Relaxed structures from a DFT study of Mg on Mo's site at the 1/2⟨111⟩ screw dislocation in Mo (Im-3m)

They can include metastable forms and reference structures, such as a clean host or a free molecule. Learned potentials proposed many of the starting structures, and made any amorphous part.

The defect in the dipole's cell (MgMo692), relaxed in PBEsol with the first 510 atoms held:
693
Lattice="26.8772 -24.396 1.3538 26.8772 24.396 -1.3538 0 0 8.1315" pbc="T T T"
Mo 27.551 21.079 -1.038
Mo 37.763 12.198 -0.619
Mo 18.612 9.994 -0.378
Mo 33.944 9.976 -0.445
Mo 33.944 14.419 -0.445
Mo 18.619 5.584 -0.28
Mo 22.465 7.778 -0.258
Mo 30.125 7.75 -0.296
Mo 26.304 9.98 -0.275
Mo 22.466 12.197 -0.3
Mo 30.128 12.197 -0.337
Mo 26.304 14.414 -0.275
Mo 22.464 16.616 -0.258
Mo 30.125 16.645 -0.294
Mo 30.104 3.303 -0.164
Mo 26.291 5.543 -0.197
Mo 26.291 18.851 -0.195
Mo 30.104 21.093 -0.162
Mo 18.591 1.157 -0.052
Mo 9.552 3.385 -0.087
Mo 22.445 3.35 -0.132
Mo 26.25 1.105 -0.048
Mo 26.25 23.29 -0.046
Mo 9.573 7.785 0.066
Mo 18.54 -3.298 0.217
Mo 14.756 -1.093 0.219
Mo 40.31 7.77 0.152
Mo 13.46 5.582 0.335
Mo 13.452 9.99 0.295
Mo 36.489 9.981 0.348
Mo 36.489 14.414 0.348
Mo 4.481 -1.073 0.375
Mo 50.574 -1.123 0.409
Mo 14.707 -5.544 0.492
Mo 8.275 1.167 0.533
Mo 17.328 7.789 0.514
Mo 32.672 7.75 0.537
Mo 32.672 12.197 0.495
Mo 32.671 16.646 0.538
Mo 4.43 3.369 0.609
Mo 21.183 9.991 0.593
Mo 28.854 9.975 0.601
Mo 25.027 12.197 0.622
Mo 21.183 14.403 0.593
Mo 28.854 14.42 0.602
Mo 10.887 -7.77 0.749
Mo 13.476 1.164 0.683
Mo 17.332 3.379 0.684
Mo 28.844 5.531 0.683
Mo 46.68 5.524 0.719
Mo 21.181 5.573 0.682
Mo 25.023 7.767 0.661
Mo 25.022 16.627 0.661
Mo 28.843 18.864 0.685
Mo 10.882 -3.336 0.824
Mo 28.804 1.088 0.845
Mo 24.998 3.333 0.777
Mo 8.274 5.585 0.841
Mo 24.997 21.062 0.779
Mo 24.946 -1.106 0.948
Mo 21.143 1.14 0.86
Mo 42.856 7.758 0.922
Mo 7.066 -5.528 0.996
Mo 17.288 -1.068 1.019
Mo 24.905 -18.852 1.096
Mo 24.905 -5.544 1.097
Mo 21.092 -3.304 1.065
Mo 12.16 3.405 1.129
Mo 12.16 7.783 1.13
Mo 39.037 9.986 1.128
Mo 32.578 -18.811 1.182
Mo 21.071 -16.646 1.194
Mo 28.732 -16.617 1.158
Mo 24.893 -14.415 1.175
Mo 21.069 -12.198 1.237
Mo 28.731 -12.198 1.2
Mo 24.893 -9.98 1.175
Mo 21.071 -7.75 1.196
Mo 28.732 -7.779 1.159
Mo 7.031 -1.067 1.238
Mo 17.253 -14.42 1.345
Mo 32.585 -14.402 1.279
Mo 17.252 -9.977 1.346
Mo 17.254 -5.528 1.26
Mo 35.217 7.758 1.334
Mo 16.033 9.992 1.327
Mo 35.216 12.198 1.302
Mo 35.217 16.638 1.335
Mo 13.438 -3.337 1.432
Mo 3.176 1.141 1.397
Mo 49.269 1.088 1.41
Mo 16.046 5.584 1.418
Mo 31.4 9.973 1.448
Mo 31.4 14.422 1.449
Mo 13.434 -12.198 1.52
Mo 13.433 -7.771 1.506
Mo 31.394 5.524 1.536
Mo 19.9 7.787 1.502
Mo 23.747 9.985 1.53
Mo 19.897 12.197 1.456
Mo 27.58 12.197 1.513
Mo 23.747 14.409 1.53
Mo 31.394 18.871 1.538
Mo 10.846 1.166 1.581
Mo 6.988 3.379 1.576
Mo 19.891 3.368 1.649
Mo 23.737 5.558 1.61
Mo 27.576 7.757 1.552
Mo 27.576 16.637 1.553
Mo 23.736 18.836 1.611
Mo 16.045 1.166 1.726
Mo 27.551 3.316 1.671
Mo 27.551 21.079 1.672
Mo 27.5 -23.273 1.845
Mo 9.613 -5.544 1.763
Mo 27.5 -1.123 1.845
Mo 23.697 1.122 1.766
Mo 23.645 -21.079 1.938
Mo 23.645 -3.317 1.94
Mo 19.838 -1.074 1.882
Mo 10.861 5.582 1.923
Mo 41.585 9.981 1.909
Mo 27.46 -18.837 2
Mo 27.46 -5.559 2.001
Mo 5.78 -3.297 2.04
Mo 9.564 -1.092 2.039
Mo 23.621 -16.638 2.058
Mo 31.297 -16.608 2.109
Mo 27.449 -14.409 2.081
Mo 23.616 -12.198 2.098
Mo 27.449 -9.986 2.081
Mo 23.62 -7.758 2.059
Mo 19.802 -5.525 2.075
Mo 15.989 -3.308 2.129
Mo 37.763 7.77 2.105
Mo 37.763 12.198 2.091
Mo 19.796 -14.423 2.162
Mo 31.3 -12.198 2.155
Mo 19.796 -9.974 2.163
Mo 1.927 -1.089 2.201
Mo 14.747 7.785 2.193
Mo 35.164 -14.403 2.285
Mo 15.981 -12.198 2.309
Mo 15.98 -7.759 2.277
Mo 51.823 1.105 2.303
Mo 5.729 1.157 2.31
Mo 14.768 3.384 2.347
Mo 18.612 9.994 2.332
Mo 33.944 9.976 2.265
Mo 33.944 14.419 2.266
Mo 47.969 3.303 2.419
Mo 18.619 5.584 2.431
Mo 30.125 7.75 2.415
Mo 26.304 9.98 2.436
Mo 22.466 12.197 2.411
Mo 30.128 12.197 2.373
Mo 26.304 14.414 2.436
Mo 30.125 16.645 2.417
Mo 12.16 -9.986 2.483
Mo 12.16 -5.555 2.483
Mo 12.159 -1.109 2.486
Mo 30.104 3.303 2.546
Mo 26.291 5.543 2.514
Mo 22.465 7.778 2.452
Mo 22.464 16.616 2.452
Mo 26.291 18.851 2.515
Mo 30.104 21.093 2.549
Mo 9.552 3.385 2.624
Mo 22.445 3.35 2.579
Mo 26.25 1.105 2.663
Mo 18.591 1.157 2.659
Mo 26.25 23.29 2.665
Mo 26.199 -21.062 2.832
Mo 8.331 -3.307 2.838
Mo 26.198 -3.333 2.834
Mo 22.392 -1.089 2.766
Mo 9.573 7.785 2.777
Mo 22.353 -18.865 2.926
Mo 30.016 -18.822 2.929
Mo 26.174 -16.628 2.949
Mo 26.174 -7.768 2.95
Mo 22.352 -5.531 2.928
Mo 18.54 -3.298 2.928
Mo 14.756 -1.093 2.93
Mo 40.31 7.77 2.862
Mo 22.342 -14.42 3.009
Mo 30.013 -14.404 3.018
Mo 26.17 -12.198 2.989
Mo 22.342 -9.975 3.01
Mo 30.013 -9.992 3.018
Mo 13.46 5.582 3.046
Mo 13.452 9.99 3.005
Mo 18.525 -16.647 3.072
Mo 33.869 -16.606 3.099
Mo 18.525 -12.198 3.116
Mo 18.525 -7.75 3.074
Mo 4.481 -1.073 3.086
Mo 50.574 -1.123 3.12
Mo 36.489 9.981 3.058
Mo 36.489 14.414 3.059
Mo 14.707 -5.544 3.203
Mo 8.275 1.167 3.243
Mo 17.328 7.789 3.224
Mo 32.672 7.75 3.247
Mo 32.672 12.197 3.205
Mo 32.671 16.646 3.249
Mo 37.745 -14.406 3.317
Mo 14.708 -9.982 3.263
Mo 4.43 3.369 3.32
Mo 21.183 9.991 3.303
Mo 28.854 9.975 3.312
Mo 25.027 12.197 3.332
Mo 21.183 14.403 3.303
Mo 28.854 14.42 3.313
Mo 13.476 1.164 3.394
Mo 17.332 3.379 3.394
Mo 28.844 5.531 3.393
Mo 46.68 5.524 3.429
Mo 21.181 5.573 3.393
Mo 25.023 7.767 3.371
Mo 25.022 16.627 3.372
Mo 28.844 18.864 3.396
Mo 10.887 -7.77 3.459
Mo 10.882 -3.336 3.535
Mo 24.998 3.333 3.488
Mo 24.997 21.062 3.489
Mo 21.143 1.14 3.571
Mo 28.804 1.088 3.556
Mo 8.274 5.585 3.552
Mo 42.856 7.758 3.633
Mo 28.753 -21.045 3.743
Mo 7.066 -5.528 3.707
Mo 17.288 -1.068 3.73
Mo 24.946 -1.106 3.658
Mo 24.905 -18.852 3.806
Mo 24.905 -5.544 3.808
Mo 21.092 -3.304 3.775
Mo 12.16 3.405 3.839
Mo 12.16 7.783 3.84
Mo 39.037 9.986 3.839
Mo 32.578 -18.811 3.893
Mo 21.071 -16.646 3.905
Mo 28.732 -16.617 3.869
Mo 24.893 -14.415 3.885
Mo 21.069 -12.198 3.948
Mo 28.731 -12.198 3.911
Mo 24.893 -9.98 3.886
Mo 21.071 -7.75 3.906
Mo 28.732 -7.779 3.869
Mo 7.031 -1.067 3.949
Mo 32.585 -14.402 3.989
Mo 17.254 -5.528 3.97
Mo 35.217 7.758 4.045
Mo 16.033 9.992 4.037
Mo 35.216 12.198 4.013
Mo 35.217 16.638 4.045
Mo 17.253 -14.42 4.055
Mo 17.253 -9.977 4.056
Mo 13.438 -3.337 4.143
Mo 3.176 1.141 4.108
Mo 49.269 1.088 4.12
Mo 16.046 5.584 4.129
Mo 13.434 -12.198 4.23
Mo 13.433 -7.771 4.217
Mo 31.394 5.524 4.246
Mo 19.9 7.787 4.213
Mo 23.747 9.985 4.24
Mo 31.4 9.973 4.158
Mo 19.897 12.197 4.166
Mo 27.58 12.197 4.223
Mo 23.747 14.409 4.24
Mo 31.4 14.422 4.159
Mo 31.394 18.871 4.248
Mo 10.846 1.166 4.292
Mo 6.988 3.379 4.286
Mo 23.737 5.558 4.321
Mo 27.576 7.757 4.262
Mo 27.576 16.637 4.264
Mo 23.736 18.836 4.321
Mo 16.045 1.166 4.437
Mo 27.551 3.316 4.381
Mo 19.891 3.368 4.359
Mo 27.551 21.079 4.383
Mo 9.613 -5.544 4.473
Mo 23.697 1.122 4.476
Mo 27.5 -23.273 4.556
Mo 23.645 -21.079 4.649
Mo 19.838 -1.074 4.593
Mo 27.5 -1.123 4.556
Mo 10.861 5.582 4.634
Mo 41.585 9.981 4.619
Mo 27.46 -18.837 4.71
Mo 27.46 -5.559 4.711
Mo 23.645 -3.317 4.651
Mo 9.564 -1.092 4.749
Mo 23.621 -16.638 4.768
Mo 31.297 -16.608 4.82
Mo 27.449 -14.409 4.792
Mo 23.616 -12.198 4.809
Mo 27.449 -9.986 4.792
Mo 23.62 -7.758 4.77
Mo 19.802 -5.525 4.785
Mo 5.78 -3.298 4.751
Mo 15.989 -3.308 4.839
Mo 37.763 7.77 4.815
Mo 37.763 12.198 4.802
Mo 19.796 -14.423 4.873
Mo 31.3 -12.198 4.865
Mo 19.796 -9.974 4.874
Mo 1.927 -1.089 4.911
Mo 14.747 7.785 4.903
Mo 35.164 -14.403 4.996
Mo 15.981 -12.198 5.019
Mo 15.98 -7.759 4.987
Mo 51.823 1.105 5.013
Mo 5.729 1.157 5.021
Mo 18.612 9.994 5.043
Mo 33.944 9.976 4.976
Mo 33.944 14.419 4.976
Mo 47.969 3.303 5.129
Mo 14.768 3.384 5.058
Mo 18.619 5.584 5.141
Mo 30.125 7.75 5.125
Mo 26.304 9.98 5.146
Mo 22.466 12.197 5.121
Mo 30.128 12.197 5.084
Mo 26.304 14.414 5.146
Mo 30.125 16.645 5.127
Mo 12.16 -9.986 5.193
Mo 12.16 -5.555 5.193
Mo 12.159 -1.109 5.196
Mo 26.291 5.543 5.224
Mo 22.465 7.778 5.163
Mo 22.464 16.616 5.163
Mo 26.291 18.851 5.226
Mo 30.104 3.303 5.257
Mo 9.552 3.385 5.334
Mo 22.445 3.35 5.289
Mo 30.104 21.093 5.259
Mo 26.25 1.105 5.373
Mo 18.591 1.157 5.369
Mo 26.25 23.29 5.375
Mo 26.199 -21.062 5.543
Mo 8.331 -3.307 5.549
Mo 26.198 -3.333 5.544
Mo 22.392 -1.089 5.476
Mo 9.573 7.785 5.487
Mo 22.353 -18.865 5.636
Mo 30.016 -18.822 5.64
Mo 22.352 -5.531 5.639
Mo 18.54 -3.298 5.638
Mo 14.756 -1.093 5.64
Mo 40.31 7.77 5.573
Mo 26.174 -16.628 5.66
Mo 22.342 -14.42 5.719
Mo 30.013 -14.404 5.729
Mo 26.17 -12.198 5.7
Mo 22.342 -9.975 5.72
Mo 30.013 -9.992 5.729
Mo 26.174 -7.768 5.661
Mo 13.452 9.99 5.716
Mo 18.525 -16.647 5.783
Mo 33.869 -16.606 5.809
Mo 18.525 -12.198 5.827
Mo 18.525 -7.75 5.785
Mo 4.481 -1.073 5.796
Mo 50.574 -1.123 5.83
Mo 13.46 5.582 5.756
Mo 36.489 9.981 5.769
Mo 36.489 14.414 5.769
Mo 14.707 -5.544 5.913
Mo 17.328 7.789 5.935
Mo 32.672 12.197 5.916
Mo 37.745 -14.406 6.027
Mo 14.708 -9.982 5.973
Mo 8.275 1.167 5.954
Mo 4.43 3.369 6.03
Mo 32.672 7.75 5.958
Mo 21.183 9.991 6.014
Mo 28.854 9.975 6.022
Mo 25.027 12.197 6.043
Mo 21.183 14.403 6.014
Mo 28.854 14.42 6.024
Mo 32.671 16.646 5.96
Mo 13.476 1.164 6.105
Mo 17.332 3.379 6.105
Mo 28.844 5.531 6.104
Mo 46.68 5.524 6.14
Mo 21.181 5.573 6.103
Mo 25.023 7.767 6.082
Mo 25.022 16.627 6.083
Mo 28.844 18.864 6.107
Mo 10.887 -7.77 6.17
Mo 10.882 -3.336 6.245
Mo 24.998 3.333 6.198
Mo 24.997 21.062 6.2
Mo 21.143 1.14 6.281
Mo 28.804 1.088 6.266
Mo 8.274 5.585 6.262
Mo 42.856 7.758 6.343
Mo 7.066 -5.528 6.417
Mo 17.288 -1.068 6.44
Mo 24.946 -1.106 6.369
Mo 28.753 -21.045 6.454
Mo 24.905 -18.852 6.517
Mo 24.905 -5.544 6.518
Mo 21.092 -3.304 6.486
Mo 39.037 9.986 6.549
Mo 32.578 -18.811 6.603
Mo 21.071 -16.646 6.615
Mo 28.732 -16.617 6.579
Mo 24.893 -14.415 6.596
Mo 28.731 -12.198 6.621
Mo 24.893 -9.98 6.596
Mo 21.071 -7.75 6.617
Mo 28.732 -7.779 6.58
Mo 12.16 3.405 6.55
Mo 12.16 7.783 6.551
Mo 32.585 -14.402 6.7
Mo 21.069 -12.198 6.658
Mo 17.254 -5.528 6.681
Mo 7.031 -1.067 6.659
Mo 16.033 9.992 6.748
Mo 35.216 12.198 6.724
Mo 17.253 -14.42 6.766
Mo 17.253 -9.977 6.767
Mo 3.176 1.141 6.819
Mo 49.269 1.088 6.83
Mo 16.046 5.584 6.839
Mo 35.217 7.758 6.756
Mo 35.217 16.638 6.756
Mo 13.434 -12.198 6.941
Mo 13.433 -7.771 6.927
Mo 13.438 -3.337 6.854
Mo 19.9 7.787 6.924
Mo 31.4 9.973 6.869
Mo 19.897 12.197 6.877
Mo 27.58 12.197 6.934
Mo 31.4 14.422 6.87
Mo 10.846 1.166 7.003
Mo 6.988 3.379 6.997
Mo 31.394 5.524 6.957
Mo 23.737 5.558 7.032
Mo 27.576 7.757 6.973
Mo 23.747 9.985 6.951
Mo 23.747 14.409 6.951
Mo 27.576 16.637 6.974
Mo 23.736 18.836 7.032
Mo 31.394 18.871 6.959
Mo 16.045 1.166 7.148
Mo 27.551 3.316 7.092
Mo 19.891 3.368 7.07
Mo 9.613 -5.544 7.184
Mo 23.697 1.122 7.187
Mo 27.5 -23.273 7.266
Mo 19.838 -1.074 7.304
Mo 27.5 -1.123 7.266
Mo 10.861 5.582 7.345
Mo 41.585 9.981 7.329
Mo 23.645 -21.079 7.359
Mo 27.46 -18.837 7.421
Mo 27.46 -5.559 7.421
Mo 23.645 -3.317 7.361
Mo 23.621 -16.638 7.479
Mo 31.297 -16.608 7.53
Mo 27.449 -14.409 7.502
Mo 23.616 -12.198 7.519
Mo 27.449 -9.986 7.502
Mo 23.62 -7.758 7.48
Mo 19.802 -5.525 7.496
Mo 5.78 -3.297 7.462
Mo 15.989 -3.308 7.55
Mo 9.564 -1.092 7.46
Mo 37.763 7.77 7.526
Mo 19.796 -14.423 7.583
Mo 31.3 -12.198 7.575
Mo 19.796 -9.974 7.584
Mo 1.927 -1.089 7.622
Mo 14.747 7.785 7.614
Mo 35.164 -14.403 7.705
Mo 15.981 -12.198 7.729
Mo 15.98 -7.759 7.698
Mo 51.823 1.105 7.724
Mo 5.729 1.157 7.732
Mo 47.969 3.303 7.84
Mo 14.768 3.384 7.769
Mo 12.16 -9.986 7.904
Mo 12.16 -5.555 7.904
Mo 12.159 -1.109 7.907
Mo 22.392 -1.089 8.187
Mo 26.199 -21.062 8.253
Mo 22.353 -18.865 8.346
Mo 22.352 -5.531 8.349
Mo 8.33 -3.307 8.26
Mo 26.198 -3.333 8.254
Mo 30.016 -18.822 8.35
Mo 26.174 -16.628 8.37
Mo 22.342 -14.42 8.429
Mo 30.013 -14.404 8.439
Mo 26.17 -12.198 8.41
Mo 22.342 -9.975 8.43
Mo 30.013 -9.992 8.439
Mo 26.174 -7.768 8.371
Mo 18.525 -16.647 8.493
Mo 33.869 -16.606 8.519
Mo 18.525 -12.198 8.537
Mo 18.525 -7.75 8.495
Mo 37.745 -14.406 8.737
Mo 14.708 -9.982 8.684
Mo 28.753 -21.045 9.164
Mo 14.742 12.196 -0.548
Mo 18.612 14.401 -0.377
Mo 44.132 5.529 -0.094
Mo 40.316 3.342 0.077
Mo 33.865 -3.382 0.212
Mo 37.711 -1.106 0.169
Mo 46.763 -3.369 0.298
Mo 42.922 -1.162 0.382
Mo 36.49 5.545 0.406
Mo 46.715 1.072 0.529
Mo 17.321 12.197 0.468
Mo 37.744 -9.992 0.604
Mo 37.727 -5.643 0.584
Mo 36.442 1.098 0.672
Mo 32.655 3.298 0.681
Mo 21.18 18.822 0.685
Mo 41.63 -7.794 0.845
Mo 42.868 3.308 0.775
Mo 32.608 -1.159 0.945
Mo 41.668 -3.376 1.024
Mo 28.753 -3.35 1.029
Mo 45.494 -5.585 1.077
Mo 39.046 1.126 1.13
Mo 39.036 5.557 1.129
Mo 32.579 -5.584 1.174
Mo 36.479 -3.384 1.219
Mo 49.322 -3.351 1.224
Mo 32.583 -9.996 1.276
Mo 45.464 -1.159 1.308
Mo 16.036 14.399 1.329
Mo 36.455 -12.2 1.449
Mo 36.446 -7.789 1.412
Mo 35.203 3.312 1.48
Mo 19.899 16.609 1.505
Mo 41.633 1.098 1.582
Mo 45.418 3.297 1.573
Mo 40.331 -9.994 1.651
Mo 40.335 -5.573 1.684
Mo 31.36 1.072 1.725
Mo 41.584 5.546 1.85
Mo 44.205 -7.791 1.872
Mo 35.154 -1.172 1.872
Mo 31.308 -3.369 1.957
Mo 44.207 -3.381 2.045
Mo 31.297 -7.787 2.107
Mo 40.36 -1.158 2.072
Mo 35.145 -5.583 2.183
Mo 48.02 -1.142 2.217
Mo 37.756 3.339 2.177
Mo 14.742 12.194 2.16
Mo 35.159 -9.998 2.284
Mo 33.943 5.526 2.349
Mo 18.615 14.399 2.332
Mo 44.166 1.069 2.38
Mo 39.036 -12.199 2.483
Mo 39.045 -7.791 2.487
Mo 39.063 -3.412 2.543
Mo 33.912 1.068 2.581
Mo 44.131 5.527 2.617
Mo 30.054 -1.14 2.746
Mo 42.93 -5.591 2.787
Mo 40.318 3.34 2.79
Mo 30.016 -5.574 2.925
Mo 33.876 -3.378 2.908
Mo 37.728 -1.156 2.882
Mo 46.767 -3.369 3.01
Mo 33.875 -12.198 3.142
Mo 33.869 -7.792 3.089
Mo 42.922 -1.16 3.099
Mo 36.49 5.546 3.117
Mo 46.714 1.072 3.24
Mo 17.321 12.198 3.18
Mo 37.742 -9.991 3.312
Mo 37.734 -5.59 3.269
Mo 36.444 1.089 3.382
Mo 32.654 3.298 3.392
Mo 21.181 18.821 3.396
Mo 41.623 -7.782 3.549
Mo 42.868 3.31 3.486
Mo 41.66 -3.382 3.726
Mo 28.752 -3.35 3.741
Mo 32.608 -1.16 3.656
Mo 45.494 -5.583 3.787
Mo 39.038 1.113 3.836
Mo 39.036 5.555 3.839
Mo 32.579 -5.582 3.886
Mo 36.414 -3.381 3.947
Mo 49.32 -3.351 3.934
Mo 32.581 -9.996 3.989
Mo 45.466 -1.16 4.018
Mo 16.038 14.397 4.037
Mo 36.451 -7.781 4.125
Mo 36.455 -12.201 4.161
Mo 35.206 3.31 4.189
Mo 19.899 16.608 4.214
Mo 41.631 1.088 4.291
Mo 45.419 3.297 4.283
Mo 40.332 -9.991 4.363
Mo 40.34 -5.59 4.405
Mo 31.36 1.072 4.435
Mo 44.205 -7.792 4.585
Mo 35.152 -1.159 4.573
Mo 41.583 5.546 4.56
Mo 31.307 -3.368 4.665
Mo 31.297 -7.786 4.816
Mo 44.197 -3.379 4.765
Mo 40.345 -1.158 4.785
Mo 35.143 -5.59 4.886
Mo 48.02 -1.141 4.928
Mo 37.757 3.341 4.885
Mo 14.742 12.195 4.873
Mo 35.161 -9.996 4.992
Mo 18.614 14.4 5.045
Mo 39.012 -3.411 5.135
Mo 44.162 1.067 5.093
Mo 33.943 5.527 5.06
Mo 39.037 -12.199 5.192
Mo 39.029 -7.791 5.187
Mo 33.908 1.07 5.294
Mo 44.131 5.526 5.327
Mo 42.928 -5.583 5.49
Mo 30.055 -1.141 5.458
Mo 40.318 3.338 5.499
Mo 30.016 -5.574 5.636
Mo 33.867 -3.381 5.628
Mo 37.711 -1.155 5.593
Mo 46.765 -3.369 5.717
Mo 33.869 -7.791 5.802
Mo 42.921 -1.172 5.801
Mo 36.489 5.546 5.827
Mo 33.875 -12.198 5.853
Mo 46.713 1.072 5.949
Mo 17.323 12.194 5.89
Mo 37.743 -9.994 6.024
Mo 37.738 -5.573 5.991
Mo 36.441 1.1 6.091
Mo 32.656 3.297 6.102
Mo 21.18 18.822 6.106
Mo 42.87 3.312 6.195
Mo 41.628 -7.79 6.262
Mo 32.61 -1.159 6.366
Mo 45.494 -5.585 6.5
Mo 41.594 -3.384 6.453
Mo 28.751 -3.35 6.451
Mo 39.028 1.126 6.542
Mo 39.036 5.557 6.548
Mo 32.58 -5.584 6.596
Mo 36.406 -3.377 6.649
Mo 49.319 -3.35 6.645
Mo 32.584 -9.994 6.698
Mo 45.466 -1.159 6.729
Mo 16.034 14.403 6.749
Mo 36.443 -7.793 6.829
Mo 36.455 -12.199 6.87
Mo 35.206 3.309 6.901
Mo 19.9 16.608 6.926
Mo 41.632 1.096 7.001
Mo 45.419 3.298 6.994
Mo 40.33 -9.992 7.07
Mo 40.346 -5.643 7.091
Mo 31.359 1.073 7.146
Mo 44.204 -7.79 7.292
Mo 35.153 -1.161 7.291
Mo 41.584 5.545 7.271
Mo 31.31 -3.369 7.376
Mo 31.296 -7.788 7.527
Mo 44.209 -3.382 7.461
Mo 40.36 -1.109 7.496
Mo 35.148 -5.586 7.602
Mo 48.019 -1.142 7.639
Mo 37.758 3.343 7.599
Mo 35.163 -9.992 7.704
Mo 44.163 1.065 7.8
Mo 33.941 5.529 7.77
Mo 39.037 -12.2 7.903
Mo 39.037 -7.806 7.903
Mg 39.037 -3.428 7.906
Mo 33.911 1.066 8.005
Mo 42.925 -5.587 8.203
Mo 30.056 -1.141 8.168
Mo 30.016 -5.574 8.346
Mo 33.869 -7.789 8.514
Mo 33.874 -12.201 8.563
